Relaxed structures: Pm-3m HfRu(111) on P63/mmc TlInS2(0001)

3 cells of HfRu(111) on 4 of TlInS2(0001), with [11-2] along [11-20]; the film is strained by −2.6% and −2.6% in the plane and +2.8% along its normal. The learned potential PET-MAD placed the film on the substrate, for up to three pairs of terminations. DFT then relaxed up to 6 Å on each side of the interface, with the rest of the substrate held and the rest of the film rigid, and the same atoms of each slab alone.

The interface (21 Hf, 12 In, 21 Ru, 24 S and 12 Tl atoms), relaxed in r2SCAN+rVV10:
90
Lattice="-7.6843 0 0 3.8422 -6.6548 0 0 0 48" pbc="T T F"
Tl -1.889 -5.525 6.608
Tl -3.81 -2.198 6.608
S -3.827 -4.425 8.546
S -5.748 -1.098 8.546
S -0.015 -4.443 8.584
S -1.936 -1.115 8.584
In 0.019 -6.643 10.004
In -1.902 -3.315 10.004
In 1.902 -3.336 10.005
In -0.019 -0.008 10.005
S -1.944 -5.557 11.445
S 1.937 -5.534 11.449
S -3.865 -2.229 11.445
S 0.016 -2.207 11.449
Tl -3.842 -4.436 13.722
Tl 0 -4.436 13.722
Tl -5.763 -1.109 13.722
Tl -1.921 -1.109 13.722
S -1.921 -5.546 15.995
S 1.921 -5.546 15.995
S -3.842 -2.218 15.995
S 0 -2.218 15.995
In -1.921 -3.327 17.438
In 1.921 -3.327 17.438
In -3.842 0 17.438
In 0 0 17.438
S -3.842 -4.436 18.882
S 0 -4.436 18.882
S -5.763 -1.109 18.882
S -1.921 -1.109 18.882
Tl -1.921 -5.546 21.155
Tl 1.921 -5.546 21.155
Tl -3.842 -2.218 21.155
Tl 0 -2.218 21.155
S 0.122 -4.453 23.457
S -3.937 -4.304 23.483
S -5.843 -1.187 23.568
S -1.936 -1.113 23.567
In -1.863 -3.405 24.718
In -3.87 -6.518 24.799
In 0.026 -6.593 24.967
In 1.89 -3.36 25.163
S -1.965 -5.546 26.19
S 2.086 -5.661 26.617
S -4.14 -1.911 26.607
S -0.216 -2.869 26.662
Tl -3.154 -3.736 28.104
Tl -6.989 -0.939 28.069
Ru 2.946 -5.684 29.107
Ru -0.66 -3.397 29.094
Ru -4.503 -1.307 29.094
Hf -1.912 -5.68 29.909
Hf 1.847 -3.45 29.892
Hf -2 -1.261 29.904
Ru 0.552 -5.68 30.993
Ru -3.263 -3.48 31.004
Ru 0.576 -1.232 30.998
Hf 3.127 -5.682 31.842
Hf -0.698 -3.461 31.869
Hf -4.544 -1.246 31.866
Ru -1.99 -5.681 32.831
Ru 1.855 -3.459 32.825
Ru -1.987 -1.247 32.825
Hf 0.573 -5.68 33.77
Hf -3.269 -3.467 33.777
Hf 0.573 -1.238 33.777
Ru 3.134 -5.68 34.736
Ru -0.708 -3.462 34.736
Ru -4.55 -1.244 34.736
Hf -1.989 -5.68 35.692
Hf 1.853 -3.462 35.692
Hf -1.989 -1.244 35.692
Ru 0.574 -5.681 36.649
Ru -3.268 -3.463 36.649
Ru 0.574 -1.244 36.649
Hf 3.136 -5.681 37.62
Hf -0.707 -3.463 37.62
Hf -4.549 -1.245 37.62
Ru -1.985 -5.682 38.575
Ru 1.857 -3.464 38.575
Ru -1.985 -1.246 38.575
Hf 0.578 -5.681 39.593
Hf -3.264 -3.463 39.593
Hf 0.578 -1.244 39.593
Ru 3.141 -5.682 40.397
Ru -0.701 -3.464 40.397
Ru -4.543 -1.246 40.397
Hf -1.984 -5.68 41.371
Hf 1.858 -3.462 41.371
Hf -1.984 -1.244 41.371

The strained slab of Pm-3m HfRu(111) alone (21 Hf and 21 Ru atoms), relaxed in r2SCAN+rVV10:
42
Lattice="-7.6843 0 0 3.8422 -6.6548 0 0 0 25.6" pbc="T T F"
Ru 3.142 -5.67 6.764
Ru -0.7 -3.451 6.764
Ru -4.542 -1.233 6.765
Hf -1.982 -5.672 7.44
Hf 1.86 -3.454 7.44
Hf -1.982 -1.236 7.44
Ru 0.58 -5.672 8.454
Ru -3.262 -3.454 8.454
Ru 0.58 -1.236 8.454
Hf 3.141 -5.673 9.33
Hf -0.701 -3.454 9.33
Hf -4.543 -1.236 9.33
Ru -1.981 -5.672 10.322
Ru 1.861 -3.454 10.322
Ru -1.981 -1.235 10.322
Hf 0.58 -5.672 11.253
Hf -3.262 -3.454 11.253
Hf 0.58 -1.236 11.253
Ru 3.141 -5.673 12.22
Ru -0.701 -3.455 12.22
Ru -4.543 -1.237 12.22
Hf -1.981 -5.673 13.175
Hf 1.861 -3.455 13.175
Hf -1.982 -1.237 13.175
Ru 0.582 -5.674 14.133
Ru -3.26 -3.456 14.133
Ru 0.582 -1.238 14.133
Hf 3.143 -5.675 15.104
Hf -0.699 -3.456 15.104
Hf -4.541 -1.238 15.104
Ru -1.978 -5.675 16.059
Ru 1.865 -3.457 16.059
Ru -1.978 -1.239 16.059
Hf 0.585 -5.674 17.076
Hf -3.257 -3.456 17.076
Hf 0.585 -1.238 17.076
Ru 3.148 -5.676 17.881
Ru -0.694 -3.458 17.881
Ru -4.536 -1.239 17.881
Hf -1.977 -5.673 18.854
Hf 1.865 -3.455 18.854
Hf -1.977 -1.237 18.854

The interface (21 Hf, 12 In, 21 Ru, 24 S and 12 Tl atoms), relaxed in r2SCAN+rVV10:
90
Lattice="-7.6843 0 0 3.8422 -6.6548 0 0 0 50.4" pbc="T T F"
Tl -1.889 -5.525 7.594
Tl -3.81 -2.198 7.594
S -3.827 -4.425 9.533
S -5.748 -1.098 9.533
S -0.015 -4.443 9.57
S -1.936 -1.115 9.57
In 0.019 -6.643 10.99
In -1.902 -3.315 10.99
In 1.902 -3.336 10.992
In -0.019 -0.008 10.992
S -1.944 -5.557 12.431
S 1.937 -5.534 12.436
S -3.865 -2.229 12.431
S 0.016 -2.207 12.436
Tl -3.842 -4.436 14.708
Tl 0 -4.436 14.708
Tl -5.763 -1.109 14.708
Tl -1.921 -1.109 14.708
S -1.921 -5.546 16.981
S 1.921 -5.546 16.981
S -3.842 -2.218 16.981
S 0 -2.218 16.981
In -1.921 -3.327 18.425
In 1.921 -3.327 18.425
In -3.842 0 18.425
In 0 0 18.425
S -3.842 -4.436 19.869
S 0 -4.436 19.869
S -5.763 -1.109 19.869
S -1.921 -1.109 19.869
Tl -1.921 -5.546 22.141
Tl 1.921 -5.546 22.141
Tl -3.842 -2.218 22.141
Tl 0 -2.218 22.141
S -0.029 -4.308 24.505
S -5.686 -1.346 24.531
S -3.955 -4.519 24.697
S -1.963 -1.156 24.656
In -0.051 -6.536 25.689
In -7.56 -0.185 25.771
In -1.927 -3.343 26.086
In 1.831 -3.444 26.259
S -1.959 -5.708 27.242
S -0.056 -2.017 27.709
S 1.075 -5.47 27.91
S -3.75 -2.851 27.923
Tl -4.229 -5.691 28.963
Tl -4.991 -0.801 29.036
Hf 0.519 -5.429 30.521
Hf 0.186 -1.504 30.492
Hf -3.359 -3.249 30.564
Ru 2.96 -5.6 31.63
Ru -4.707 -1.186 31.634
Ru -0.905 -3.432 31.681
Hf -2.17 -5.641 32.41
Hf 1.701 -3.388 32.503
Hf -2.166 -1.144 32.503
Ru 0.405 -5.609 33.466
Ru -3.441 -3.388 33.465
Ru 0.396 -1.186 33.455
Hf 2.974 -5.612 34.412
Hf -0.885 -3.404 34.417
Hf -4.727 -1.169 34.416
Ru -2.162 -5.615 35.37
Ru 1.682 -3.397 35.383
Ru -2.16 -1.177 35.382
Hf 0.402 -5.614 36.32
Hf -3.441 -3.396 36.32
Hf 0.402 -1.178 36.32
Ru 2.963 -5.614 37.276
Ru -0.879 -3.396 37.276
Ru -4.721 -1.178 37.276
Hf -2.16 -5.615 38.258
Hf 1.683 -3.397 38.258
Hf -2.159 -1.179 38.258
Ru 0.404 -5.616 39.179
Ru -3.439 -3.398 39.179
Ru 0.404 -1.18 39.179
Hf 2.965 -5.617 40.187
Hf -0.877 -3.399 40.187
Hf -4.719 -1.181 40.187
Ru -2.157 -5.618 41.038
Ru 1.685 -3.4 41.038
Ru -2.157 -1.182 41.038
Hf 0.406 -5.618 42.095
Hf -3.436 -3.4 42.095
Hf 0.406 -1.182 42.095
Ru 2.964 -5.621 42.753
Ru -0.878 -3.403 42.753
Ru -4.72 -1.185 42.753

The strained slab of Pm-3m HfRu(111) alone (21 Hf and 21 Ru atoms), relaxed in r2SCAN+rVV10:
42
Lattice="-7.6843 0 0 3.8422 -6.6548 0 0 0 25.6" pbc="T T F"
Hf 0.4 -5.636 6.786
Hf -3.443 -3.417 6.786
Hf 0.4 -1.199 6.786
Ru 2.962 -5.634 7.753
Ru -0.881 -3.416 7.753
Ru -4.723 -1.198 7.753
Hf -2.161 -5.633 8.547
Hf 1.681 -3.415 8.547
Hf -2.161 -1.197 8.547
Ru 0.402 -5.631 9.553
Ru -3.441 -3.413 9.553
Ru 0.402 -1.194 9.553
Hf 2.963 -5.63 10.503
Hf -0.879 -3.412 10.503
Hf -4.721 -1.194 10.503
Ru -2.16 -5.63 11.486
Ru 1.683 -3.412 11.486
Ru -2.16 -1.193 11.486
Hf 0.402 -5.629 12.421
Hf -3.44 -3.411 12.421
Hf 0.402 -1.193 12.421
Ru 2.964 -5.629 13.376
Ru -0.878 -3.411 13.376
Ru -4.721 -1.193 13.376
Hf -2.159 -5.63 14.359
Hf 1.683 -3.412 14.359
Hf -2.159 -1.193 14.359
Ru 0.404 -5.631 15.28
Ru -3.438 -3.413 15.28
Ru 0.404 -1.194 15.28
Hf 2.966 -5.632 16.287
Hf -0.876 -3.413 16.287
Hf -4.718 -1.195 16.287
Ru -2.156 -5.633 17.138
Ru 1.686 -3.415 17.138
Ru -2.156 -1.196 17.138
Hf 0.407 -5.633 18.195
Hf -3.436 -3.415 18.195
Hf 0.407 -1.196 18.195
Ru 2.965 -5.636 18.854
Ru -0.877 -3.418 18.854
Ru -4.72 -1.199 18.854
